Relaxed structures from a DFT study of these cases:
- bis(cyclopentadienyl)dimethylhafnium adsorbed on AlN(0001), with NH2 on three in four of the top Al atoms and NH3 on the rest
- the reaction N-H* + HfCp2Me2 → N-Hf(C5H5)2Me* + CH4 (HfCp2Me2 = bis(cyclopentadienyl)dimethylhafnium) on AlN(0001), with NH2 on three in four of the top Al atoms and NH3 on the rest
- the reaction N-H* + HfCp2Me2 → N-Hf(C5H5)Me2* + CpH (HfCp2Me2 = bis(cyclopentadienyl)dimethylhafnium) on AlN(0001), with NH2 on three in four of the top Al atoms and NH3 on the rest

They can include metastable forms and reference structures, such as a clean host or a free molecule. Learned potentials proposed many of the starting structures, and made any amorphous part.

A slab (Al48C12H52HfN60), relaxed in r2SCAN+rVV10 with the first 57 atoms held:
173
Lattice="10.7517 0 0 -5.3759 9.3113 0 0 0 32.5" pbc="T T F"
H 1.787 0.009 6
H -0.886 1.552 6
H 1.786 3.095 6
H 7.163 3.113 6
H 4.49 4.656 6
H 1.787 6.216 6
H 7.163 6.199 6
H -0.885 7.759 6
H 1.787 9.303 6
N 7.169 0.002 7.022
N 4.48 1.552 7.023
N 9.854 1.552 7.022
N 1.793 3.106 7.022
N 7.169 3.103 7.022
N -0.896 4.656 7.023
N 4.478 4.656 7.022
N -3.583 6.209 7.023
N 1.793 6.206 7.022
N -0.897 7.76 7.023
N 4.48 7.759 7.023
N -3.583 9.31 7.023
Al 3.621 0.063 7.587
Al 0.896 1.552 7.617
Al 6.199 1.552 7.587
Al 3.62 3.04 7.587
Al -1.755 3.167 7.587
Al 0.823 4.656 7.587
Al 6.272 4.656 7.617
Al -1.755 6.144 7.587
Al 3.62 6.271 7.587
Al 0.896 7.76 7.617
Al 6.199 7.759 7.587
Al 3.621 9.248 7.587
N 3.584 0 9.482
N 8.96 0 9.482
N 0.896 1.552 9.482
N 6.272 1.552 9.482
N -1.792 3.104 9.482
N 3.584 3.104 9.482
N 0.896 4.656 9.482
N 6.272 4.656 9.482
N -1.792 6.208 9.482
N 3.584 6.208 9.482
N -4.48 7.759 9.482
N 0.896 7.759 9.482
Al 1.792 0 10.07
Al 7.168 0 10.07
Al -0.896 1.552 10.07
Al 4.48 1.552 10.07
Al 1.792 3.104 10.07
Al 7.168 3.104 10.07
Al -0.896 4.656 10.07
Al 4.48 4.656 10.07
Al -3.584 6.208 10.07
Al 1.792 6.208 10.07
Al -0.896 7.759 10.07
Al 4.48 7.759 10.07
N 1.79 0.005 11.948
N -0.889 1.552 11.947
N 7.164 3.11 11.947
N 7.164 6.204 11.948
N -0.891 7.758 11.948
N 1.789 9.305 11.947
N 4.478 1.553 11.957
N 1.79 3.103 11.953
N -0.894 4.657 11.956
N 4.482 4.655 11.955
N 1.793 6.21 11.954
N 4.48 7.757 11.957
Al 8.958 0.004 12.554
Al 0.899 1.553 12.583
Al 6.277 1.552 12.554
Al 3.579 3.108 12.571
Al 8.957 3.1 12.554
Al 0.902 4.658 12.571
Al 6.27 4.657 12.583
Al -1.797 6.212 12.559
Al 3.583 6.202 12.573
Al -4.474 7.762 12.56
Al 0.896 7.757 12.583
Al -1.794 9.304 12.558
N 8.958 0.006 14.429
N 6.278 1.551 14.43
N 8.956 3.1 14.429
N -1.803 6.211 14.437
N -4.472 7.767 14.439
N -1.79 9.3 14.437
N 0.9 1.555 14.462
N 3.577 3.101 14.46
N 0.898 4.663 14.46
N 6.268 4.658 14.463
N 3.59 6.204 14.463
N 0.896 7.754 14.463
Al 4.486 1.542 14.974
Al -0.906 4.655 14.973
Al 4.484 7.771 14.98
Al 1.799 0.008 15.074
Al 7.169 0.001 15.064
Al 9.853 1.552 15.063
Al 1.781 3.106 15.095
Al 7.17 3.102 15.063
Al 4.483 4.645 15.094
Al 1.799 6.216 15.096
Al 7.158 6.21 15.074
Al -0.894 7.75 15.072
N 7.113 0.001 16.924
N 1.88 0.084 16.934
N -0.866 1.509 16.922
N 4.514 1.454 16.908
N 1.652 3.149 16.941
N 7.19 3.149 16.927
N 4.516 4.508 16.943
N -1.003 4.673 16.908
N 7.054 6.24 16.935
N 1.894 6.307 16.942
N -0.87 7.644 16.934
N 4.549 7.85 16.916
H 5.358 0.92 17.186
H 3.652 0.974 17.223
H -0.069 2.082 17.207
H 6.294 3.56 17.201
H -1.892 4.214 17.177
H -0.985 5.659 17.222
H 5.392 7.34 17.23
H 1.831 8.339 17.222
H 4.596 8.848 17.196
H 1.091 0.586 17.329
H 4.568 2.394 17.305
H -0.226 4.149 17.313
H 7.011 5.307 17.331
H 3.708 7.437 17.322
H -0.037 8.074 17.323
H 7.897 0.46 17.372
H 9.096 1.956 17.374
H 7.176 2.232 17.36
H 1.759 4.043 17.4
H 3.673 4.179 17.393
H 2.606 5.772 17.416
H -2.89 6.653 17.389
H -1.627 8.139 17.391
H -3.54 8.491 17.391
H 2.03 2.423 17.534
H 4.944 5.218 17.523
H 1.072 6.355 17.529
H 8.34 3.536 19.235
H 6.062 0.139 19.275
H 5.957 2.815 19.434
H 3.346 9.043 19.353
H -0.418 1.761 19.51
C 5.871 0.712 20.171
C -1.899 3.292 20.155
C 5.837 2.123 20.255
C -0.841 2.363 20.299
C 3.334 8.931 20.443
H 2.743 8.037 20.667
H 4.369 8.743 20.751
C -2.181 3.832 21.438
C 5.685 0.195 21.473
Hf 7.894 1.432 21.493
C 5.627 2.474 21.614
C -0.483 2.32 21.663
H 7.825 4.579 21.661
H 0.326 8.461 21.745
H 5.538 3.477 22.005
H 0.264 1.676 22.1
C 5.524 1.279 22.361
C -1.304 3.229 22.367
H 5.378 1.209 23.427
H -1.28 3.412 23.43
C 8.215 0.705 23.588
H 9.278 0.517 23.772
H 2.299 9.079 23.755
H 7.881 1.403 24.364

A slab (Al48C12H52HfN60), relaxed in r2SCAN+rVV10 with the first 57 atoms held:
173
Lattice="10.7517 0 0 -5.3759 9.3113 0 0 0 32.5" pbc="T T F"
H 1.787 0.009 6
H -0.886 1.552 6
H 1.786 3.095 6
H 7.163 3.113 6
H 4.49 4.656 6
H 1.787 6.216 6
H 7.163 6.199 6
H -0.885 7.759 6
H 1.787 9.303 6
N 7.169 0.002 7.022
N 4.48 1.552 7.023
N 9.854 1.552 7.022
N 1.793 3.106 7.022
N 7.169 3.103 7.022
N -0.896 4.656 7.023
N 4.478 4.656 7.022
N -3.583 6.209 7.023
N 1.793 6.206 7.022
N -0.897 7.76 7.023
N 4.48 7.759 7.023
N -3.583 9.31 7.023
Al 3.621 0.063 7.587
Al 0.896 1.552 7.617
Al 6.199 1.552 7.587
Al 3.62 3.04 7.587
Al -1.755 3.167 7.587
Al 0.823 4.656 7.587
Al 6.272 4.656 7.617
Al -1.755 6.144 7.587
Al 3.62 6.271 7.587
Al 0.896 7.76 7.617
Al 6.199 7.759 7.587
Al 3.621 9.248 7.587
N 3.584 0 9.482
N 8.96 0 9.482
N 0.896 1.552 9.482
N 6.272 1.552 9.482
N -1.792 3.104 9.482
N 3.584 3.104 9.482
N 0.896 4.656 9.482
N 6.272 4.656 9.482
N -1.792 6.208 9.482
N 3.584 6.208 9.482
N -4.48 7.759 9.482
N 0.896 7.759 9.482
Al 1.792 0 10.07
Al 7.168 0 10.07
Al -0.896 1.552 10.07
Al 4.48 1.552 10.07
Al 1.792 3.104 10.07
Al 7.168 3.104 10.07
Al -0.896 4.656 10.07
Al 4.48 4.656 10.07
Al -3.584 6.208 10.07
Al 1.792 6.208 10.07
Al -0.896 7.759 10.07
Al 4.48 7.759 10.07
N 1.79 0.007 11.946
N 7.162 6.203 11.945
N -0.889 7.758 11.946
N -0.892 1.548 11.952
N 4.48 1.554 11.958
N 1.787 3.103 11.952
N 7.168 3.108 11.951
N -0.894 4.654 11.957
N 4.483 4.651 11.951
N 1.794 6.212 11.951
N 4.478 7.759 11.957
N 1.788 9.31 11.951
Al 8.953 0.003 12.566
Al 0.896 1.554 12.585
Al 6.277 1.555 12.567
Al 3.576 3.107 12.569
Al 8.96 3.096 12.565
Al 0.904 4.661 12.567
Al 6.27 4.654 12.581
Al -1.798 6.212 12.55
Al 3.586 6.199 12.567
Al -4.474 7.763 12.553
Al 0.899 7.759 12.582
Al -1.793 9.306 12.553
N -1.783 3.095 14.448
N -1.805 6.212 14.425
N -4.471 7.768 14.428
N -1.79 9.3 14.427
N 3.571 9.306 14.45
N 0.896 1.554 14.465
N 6.274 1.563 14.451
N 3.565 3.1 14.455
N 0.903 4.674 14.453
N 6.27 4.655 14.459
N 3.598 6.193 14.452
N 0.899 7.759 14.46
Al 4.475 1.545 14.974
Al -0.899 4.664 14.964
Al 4.489 7.758 14.971
Al 1.801 0.004 15.067
Al 7.155 0.005 15.091
Al 9.855 1.536 15.086
Al 1.769 3.112 15.092
Al 7.179 3.113 15.083
Al 4.486 4.633 15.087
Al 1.811 6.225 15.086
Al 7.158 6.214 15.059
Al -0.897 7.75 15.055
N 1.883 0.093 16.927
N 7.009 0.056 16.936
N 9.904 1.393 16.927
N 4.422 1.475 16.906
N 1.587 3.164 16.937
N 7.291 3.226 16.926
N 4.542 4.452 16.931
N -0.937 4.746 16.895
N 7.061 6.233 16.925
N 1.944 6.372 16.925
N -0.855 7.65 16.917
N 4.583 7.757 16.904
H 5.214 0.902 17.225
H 3.522 1.026 17.182
H -1.832 4.348 17.208
H 7.094 5.258 17.225
H -0.869 5.745 17.177
H 5.42 7.208 17.185
H -0.025 8.163 17.217
H 4.683 8.734 17.209
H 1.037 0.556 17.255
H 4.504 2.427 17.274
H -0.157 4.191 17.259
H 3.715 7.356 17.272
H 7.193 0.915 17.432
H -0.28 2.073 17.417
H 7.934 2.635 17.432
H 6.419 3.309 17.436
H 1.783 4.025 17.427
H 3.683 4.223 17.412
H 2.564 5.756 17.431
H -2.871 6.65 17.353
H -1.616 8.141 17.374
H -3.506 8.513 17.409
H 9.09 1.152 17.472
H 1.901 2.391 17.509
H 5.064 5.11 17.495
H 1.121 6.527 17.492
H 1.985 8.578 17.462
H -0.911 3.004 19.294
H 0.528 5.246 19.256
H 7.428 4.172 19.456
H -0.689 7.585 19.479
H -3.213 6.696 19.587
C -1.507 3.113 20.186
C 7.984 3.745 20.278
C 0.705 5.175 20.335
C -2.602 6.98 20.432
C -1.277 7.47 20.376
H 1.256 4.244 20.508
H 1.357 6.014 20.602
C -1.132 2.691 21.481
Hf -1.203 5.228 21.526
C 7.578 3.705 21.637
H -0.2 2.215 21.746
C -0.851 7.729 21.698
C -2.995 6.944 21.796
H 6.651 4.09 22.033
H 0.129 8.075 21.99
H 6.794 6.633 22.17
C 8.588 3.048 22.375
C -1.913 7.414 22.573
H 8.586 2.874 23.439
C -0.25 5.082 23.548
H 0.337 4.16 23.626
H -1.89 7.491 23.649
H 0.429 5.925 23.712
H -0.956 5.077 24.386

A slab (Al48C12H52HfN60), relaxed in r2SCAN+rVV10 with the first 57 atoms held:
173
Lattice="10.7517 0 0 -5.3759 9.3113 0 0 0 32.5" pbc="T T F"
H 1.787 0.009 6
H -0.886 1.552 6
H 1.786 3.095 6
H 7.163 3.113 6
H 4.49 4.656 6
H 1.787 6.216 6
H 7.163 6.199 6
H -0.885 7.759 6
H 1.787 9.303 6
N 7.169 0.002 7.022
N 4.48 1.552 7.023
N 9.854 1.552 7.022
N 1.793 3.106 7.022
N 7.169 3.103 7.022
N -0.896 4.656 7.023
N 4.478 4.656 7.022
N -3.583 6.209 7.023
N 1.793 6.206 7.022
N -0.897 7.76 7.023
N 4.48 7.759 7.023
N -3.583 9.31 7.023
Al 3.621 0.063 7.587
Al 0.896 1.552 7.617
Al 6.199 1.552 7.587
Al 3.62 3.04 7.587
Al -1.755 3.167 7.587
Al 0.823 4.656 7.587
Al 6.272 4.656 7.617
Al -1.755 6.144 7.587
Al 3.62 6.271 7.587
Al 0.896 7.76 7.617
Al 6.199 7.759 7.587
Al 3.621 9.248 7.587
N 3.584 0 9.482
N 8.96 0 9.482
N 0.896 1.552 9.482
N 6.272 1.552 9.482
N -1.792 3.104 9.482
N 3.584 3.104 9.482
N 0.896 4.656 9.482
N 6.272 4.656 9.482
N -1.792 6.208 9.482
N 3.584 6.208 9.482
N -4.48 7.759 9.482
N 0.896 7.759 9.482
Al 1.792 0 10.07
Al 7.168 0 10.07
Al -0.896 1.552 10.07
Al 4.48 1.552 10.07
Al 1.792 3.104 10.07
Al 7.168 3.104 10.07
Al -0.896 4.656 10.07
Al 4.48 4.656 10.07
Al -3.584 6.208 10.07
Al 1.792 6.208 10.07
Al -0.896 7.759 10.07
Al 4.48 7.759 10.07
N 1.79 0.008 11.945
N 7.162 6.203 11.945
N -0.889 7.757 11.945
N -0.893 1.549 11.952
N 4.481 1.555 11.958
N 1.787 3.103 11.951
N 7.169 3.108 11.952
N -0.894 4.653 11.957
N 4.483 4.652 11.951
N 1.794 6.212 11.951
N 4.477 7.759 11.958
N 1.788 9.31 11.952
Al -1.798 6.211 12.549
Al 8.953 0.003 12.568
Al 0.895 1.555 12.582
Al 6.279 1.556 12.568
Al 3.576 3.108 12.568
Al 8.96 3.096 12.568
Al 0.904 4.661 12.567
Al 6.27 4.653 12.582
Al 3.585 6.199 12.568
Al -4.474 7.763 12.551
Al 0.899 7.759 12.582
Al -1.792 9.305 12.55
N -1.804 6.21 14.421
N -4.471 7.769 14.425
N -1.79 9.301 14.424
N 0.896 1.556 14.462
N 6.276 1.564 14.453
N -1.784 3.094 14.452
N 3.565 3.101 14.454
N 0.903 4.674 14.453
N 6.27 4.654 14.461
N 3.597 6.193 14.453
N 0.897 7.759 14.46
N 3.572 9.307 14.453
Al 4.475 1.546 14.968
Al -0.898 4.663 14.966
Al 4.489 7.757 14.97
Al 1.801 0.006 15.057
Al 7.154 0.004 15.091
Al 9.859 1.537 15.091
Al 1.769 3.112 15.091
Al 7.178 3.113 15.093
Al 4.487 4.633 15.089
Al 1.809 6.225 15.089
Al 7.161 6.213 15.054
Al -0.899 7.749 15.053
N 7.006 0.04 16.938
N 1.875 0.078 16.924
N 9.897 1.379 16.936
N 4.425 1.46 16.897
N 1.587 3.158 16.933
N 7.299 3.219 16.939
N 4.533 4.443 16.93
N -0.948 4.748 16.895
N 7.053 6.243 16.915
N 1.961 6.353 16.929
N -0.862 7.633 16.911
N 4.584 7.747 16.903
H 1.023 0.541 17.24
H 5.211 0.876 17.207
H 3.525 1.016 17.171
H -1.85 4.353 17.195
H 7.041 5.277 17.239
H -0.885 5.753 17.164
H 5.421 7.188 17.173
H -0.016 8.108 17.222
H 4.69 8.722 17.213
H 4.518 2.404 17.282
H -0.177 4.2 17.285
H 3.716 7.349 17.274
H -3.551 8.467 17.344
H 7.186 0.894 17.444
H 9.062 1.107 17.433
H 7.954 2.63 17.431
H 1.772 4.024 17.42
H 3.683 4.161 17.398
H 2.627 5.738 17.376
H -2.882 6.639 17.368
H -1.609 8.12 17.393
H 1.986 8.553 17.45
H -0.342 2.077 17.459
H 1.886 2.387 17.515
H 6.443 3.313 17.472
H 5.04 5.079 17.53
H 1.158 6.444 17.538
H -0.215 6.336 19.228
H 2.938 0.222 19.306
H 0.18 8.921 19.281
H -2.638 5.204 19.433
H -4.029 7.493 19.483
C -0.394 9.219 20.145
C 3.6 0.211 20.162
C -3.02 5.695 20.315
C -0.03 6.229 20.303
C -3.737 6.912 20.344
H -0.064 5.16 20.538
H 0.987 6.59 20.493
C 5.471 0.019 21.464
C 3.244 0.526 21.5
Hf -1.556 7.407 21.458
C -2.867 5.246 21.645
C -4.032 7.209 21.7
H 2.264 0.818 21.842
H 1.103 9.117 21.785
H -2.331 4.363 21.956
H -4.583 8.066 22.057
C 4.402 0.409 22.3
C -3.499 6.174 22.5
H 4.456 0.56 23.366
C -0.764 6.945 23.505
H 7.213 6.118 23.576
H 0.27 7.296 23.597
H -0.768 5.865 23.682
H -1.326 7.402 24.327

A slab (Al48C12H52HfN60), relaxed in r2SCAN+rVV10 with the first 57 atoms held:
173
Lattice="10.7517 0 0 -5.3759 9.3113 0 0 0 32.5" pbc="T T F"
H 1.787 0.009 6
H -0.886 1.552 6
H 1.786 3.095 6
H 7.163 3.113 6
H 4.49 4.656 6
H 1.787 6.216 6
H 7.163 6.199 6
H -0.885 7.759 6
H 1.787 9.303 6
N 7.169 0.002 7.022
N 4.48 1.552 7.023
N 9.854 1.552 7.022
N 1.793 3.106 7.022
N 7.169 3.103 7.022
N -0.896 4.656 7.023
N 4.478 4.656 7.022
N -3.583 6.209 7.023
N 1.793 6.206 7.022
N -0.897 7.76 7.023
N 4.48 7.759 7.023
N -3.583 9.31 7.023
Al 3.621 0.063 7.587
Al 0.896 1.552 7.617
Al 6.199 1.552 7.587
Al 3.62 3.04 7.587
Al -1.755 3.167 7.587
Al 0.823 4.656 7.587
Al 6.272 4.656 7.617
Al -1.755 6.144 7.587
Al 3.62 6.271 7.587
Al 0.896 7.76 7.617
Al 6.199 7.759 7.587
Al 3.621 9.248 7.587
N 3.584 0 9.482
N 8.96 0 9.482
N 0.896 1.552 9.482
N 6.272 1.552 9.482
N -1.792 3.104 9.482
N 3.584 3.104 9.482
N 0.896 4.656 9.482
N 6.272 4.656 9.482
N -1.792 6.208 9.482
N 3.584 6.208 9.482
N -4.48 7.759 9.482
N 0.896 7.759 9.482
Al 1.792 0 10.07
Al 7.168 0 10.07
Al -0.896 1.552 10.07
Al 4.48 1.552 10.07
Al 1.792 3.104 10.07
Al 7.168 3.104 10.07
Al -0.896 4.656 10.07
Al 4.48 4.656 10.07
Al -3.584 6.208 10.07
Al 1.792 6.208 10.07
Al -0.896 7.759 10.07
Al 4.48 7.759 10.07
N 1.79 0.006 11.955
N -0.893 1.545 11.965
N 4.481 1.554 11.969
N 1.786 3.101 11.959
N 7.163 3.106 11.961
N -0.896 4.653 11.962
N 4.482 4.657 11.958
N 1.791 6.212 11.962
N 7.165 6.205 11.955
N -0.889 7.761 11.955
N 4.481 7.761 11.97
N 1.792 9.308 11.967
Al -1.794 6.212 12.544
Al -1.796 9.306 12.55
Al 0.897 1.552 12.578
Al 6.276 1.552 12.555
Al 3.576 3.112 12.557
Al 8.957 3.097 12.551
Al 0.899 4.656 12.557
Al 6.269 4.658 12.573
Al 3.585 6.204 12.561
Al -4.471 7.763 12.556
Al 0.896 7.758 12.571
Al 3.584 9.31 12.569
N 3.57 3.108 14.446
N 8.955 3.097 14.436
N 0.893 4.663 14.45
N -1.787 6.216 14.425
N -4.464 7.766 14.442
N -1.792 9.307 14.435
N 6.275 1.547 14.465
N 0.894 1.551 14.468
N 6.269 4.659 14.457
N 3.589 6.205 14.453
N 0.901 7.763 14.465
N 3.572 9.302 14.482
Al 7.151 0.004 15.034
Al 4.469 1.555 14.96
Al -0.906 4.658 14.963
Al -3.574 6.204 15.047
Al 4.499 7.742 14.998
Al 1.799 0.01 15.07
Al -0.894 1.559 15.069
Al 1.777 3.108 15.078
Al 7.17 3.118 15.064
Al 4.481 4.648 15.081
Al 1.804 6.201 15.057
Al -0.896 7.763 15.05
N 1.93 0.122 16.933
N 9.858 1.492 16.939
N 4.411 1.604 16.897
N 1.629 3.209 16.924
N 7.222 3.17 16.919
N 4.546 4.53 16.917
N -0.987 4.649 16.907
N -3.596 6.259 16.908
N 1.854 6.353 16.903
N -0.865 7.723 16.904
N 4.741 7.737 16.931
H 2.12 8.064 16.999
N 2.101 9.135 17.027
H 8.456 0.141 17.064
H 5.66 7.238 17.081
H 3.519 1.131 17.169
H 4.441 2.598 17.186
H -1.873 4.177 17.177
H 4.866 8.711 17.234
H -0.054 1.978 17.258
H 6.338 3.524 17.285
H -0.187 4.122 17.276
H 1.852 4.128 17.287
H -0.995 5.613 17.26
H -2.752 6.688 17.281
H 0.044 7.741 17.338
H 1.167 0.61 17.386
H 5.178 1.128 17.354
H 9.121 2.024 17.388
H 7.339 2.277 17.374
H 7.113 5.35 17.355
H -1.461 8.347 17.431
H -3.407 8.545 17.42
H 2.051 2.529 17.542
H 3.704 4.43 17.468
H 5.129 5.152 17.463
H 2.627 6.069 17.504
H 1.026 6.196 17.46
H 4.091 7.303 17.605
C 6.964 0.094 18.4
H 0.525 9.19 18.486
H 7.135 1.126 18.706
H 2.113 8.748 19.102
H 6.357 7.082 19.259
H 1.374 4.194 19.446
H 4.438 8.979 19.415
H 0.749 6.817 19.516
H 5.708 4.262 19.646
H 4.159 3.386 19.683
C 5.799 7.36 20.143
C 4.751 4.168 20.171
C 4.724 8.289 20.195
C 1.478 4.854 20.296
C 1.214 6.249 20.306
Hf 3.671 6.089 20.702
H 4.991 3.784 21.18
C 5.967 6.796 21.416
C 4.246 8.302 21.537
C 1.944 4.474 21.562
C 1.506 6.722 21.616
H 6.671 6.017 21.668
H 2.275 3.484 21.838
H 3.467 8.94 21.923
H 1.361 7.731 21.97
C 4.985 7.337 22.29
C 2.007 5.628 22.389
H 4.905 7.156 23.35
H 2.254 5.647 23.438

A slab (Al48C12H52HfN60), relaxed in r2SCAN+rVV10 with the first 57 atoms held:
173
Lattice="10.7517 0 0 -5.3759 9.3113 0 0 0 32.5" pbc="T T F"
H 1.787 0.009 6
H -0.886 1.552 6
H 1.786 3.095 6
H 7.163 3.113 6
H 4.49 4.656 6
H 1.787 6.216 6
H 7.163 6.199 6
H -0.885 7.759 6
H 1.787 9.303 6
N 7.169 0.002 7.022
N 4.48 1.552 7.023
N 9.854 1.552 7.022
N 1.793 3.106 7.022
N 7.169 3.103 7.022
N -0.896 4.656 7.023
N 4.478 4.656 7.022
N -3.583 6.209 7.023
N 1.793 6.206 7.022
N -0.897 7.76 7.023
N 4.48 7.759 7.023
N -3.583 9.31 7.023
Al 3.621 0.063 7.587
Al 0.896 1.552 7.617
Al 6.199 1.552 7.587
Al 3.62 3.04 7.587
Al -1.755 3.167 7.587
Al 0.823 4.656 7.587
Al 6.272 4.656 7.617
Al -1.755 6.144 7.587
Al 3.62 6.271 7.587
Al 0.896 7.76 7.617
Al 6.199 7.759 7.587
Al 3.621 9.248 7.587
N 3.584 0 9.482
N 8.96 0 9.482
N 0.896 1.552 9.482
N 6.272 1.552 9.482
N -1.792 3.104 9.482
N 3.584 3.104 9.482
N 0.896 4.656 9.482
N 6.272 4.656 9.482
N -1.792 6.208 9.482
N 3.584 6.208 9.482
N -4.48 7.759 9.482
N 0.896 7.759 9.482
Al 1.792 0 10.07
Al 7.168 0 10.07
Al -0.896 1.552 10.07
Al 4.48 1.552 10.07
Al 1.792 3.104 10.07
Al 7.168 3.104 10.07
Al -0.896 4.656 10.07
Al 4.48 4.656 10.07
Al -3.584 6.208 10.07
Al 1.792 6.208 10.07
Al -0.896 7.759 10.07
Al 4.48 7.759 10.07
N 1.791 0.007 11.945
N 7.163 6.203 11.946
N -0.89 7.756 11.947
N -0.892 1.55 11.951
N 4.48 1.553 11.957
N 1.786 3.103 11.951
N 7.169 3.108 11.952
N -0.895 4.655 11.958
N 4.484 4.651 11.95
N 1.793 6.213 11.951
N 4.478 7.759 11.958
N 1.787 9.31 11.951
Al 8.953 0.005 12.566
Al 0.895 1.553 12.583
Al 6.278 1.556 12.567
Al 3.575 3.106 12.564
Al 8.961 3.097 12.568
Al 0.902 4.661 12.567
Al 6.271 4.655 12.581
Al -1.798 6.211 12.557
Al 3.585 6.199 12.564
Al -4.472 7.762 12.553
Al 0.897 7.76 12.583
Al -1.793 9.304 12.554
N 3.564 3.098 14.447
N -1.805 6.21 14.433
N 3.597 6.193 14.448
N -4.469 7.766 14.427
N -1.791 9.298 14.429
N 0.896 1.552 14.462
N 6.274 1.564 14.451
N -1.781 3.096 14.453
N 0.902 4.675 14.452
N 6.27 4.655 14.46
N 0.897 7.76 14.462
N 3.571 9.31 14.45
Al 4.473 1.544 14.969
Al -0.898 4.664 14.978
Al 4.489 7.76 14.961
Al 1.8 0.003 15.066
Al 7.154 0.007 15.091
Al 9.859 1.539 15.094
Al 1.77 3.11 15.084
Al 7.18 3.113 15.085
Al 4.484 4.63 15.076
Al 1.809 6.225 15.08
Al 7.158 6.212 15.067
Al -0.898 7.75 15.068
N 7.006 0.05 16.935
N 1.864 0.091 16.928
N 9.881 1.38 16.936
N 4.42 1.467 16.899
N 1.591 3.136 16.922
N 7.297 3.217 16.93
N 4.536 4.443 16.92
N -0.935 4.746 16.91
N 7.033 6.217 16.933
N 1.948 6.364 16.925
N -0.856 7.637 16.928
N 4.574 7.742 16.888
H 1 0.534 17.24
H 5.207 0.886 17.218
H 3.519 1.027 17.178
H -1.828 4.348 17.228
H 7.078 5.241 17.23
H -0.875 5.75 17.187
H 5.412 7.186 17.161
H 3.705 7.333 17.243
H 4.672 8.709 17.22
H 4.511 2.417 17.268
H -0.157 4.2 17.287
H -0.03 8.138 17.25
H 7.172 0.904 17.445
H 9.049 1.079 17.422
H 7.952 2.62 17.413
H 6.427 3.274 17.445
H 3.679 4.211 17.403
H 2.562 5.708 17.388
H -2.934 6.65 17.407
H -1.62 8.1 17.407
H -3.516 8.508 17.405
H -0.374 2.07 17.484
H 1.832 2.321 17.47
H 1.792 3.965 17.46
H 5.051 5.118 17.47
H 1.113 6.471 17.487
H 1.97 8.566 17.46
H 3.253 2.689 19.345
H 1.624 4.94 19.34
H 2.854 7.233 19.338
H 5.633 3.939 19.402
H 5.437 6.459 19.412
C 3.868 2.853 20.217
C 3.483 7.185 20.214
C 5.113 3.523 20.251
C 4.828 6.752 20.256
C 1.561 4.833 20.428
H 1.074 3.872 20.624
H 0.89 5.629 20.772
C 3.542 2.471 21.537
Hf 3.535 5.004 21.491
C 3.082 7.495 21.532
C 5.557 3.547 21.598
C 5.258 6.802 21.608
H 2.633 1.978 21.845
H 2.096 7.817 21.833
H 6.483 3.973 21.953
H 6.243 6.549 21.969
C 4.587 2.889 22.387
C 4.178 7.269 22.392
H 4.623 2.756 23.457
H 4.181 7.403 23.462
C 2.695 4.922 23.567
H 2.151 3.984 23.721
H 1.992 5.747 23.728
H 3.444 4.987 24.364
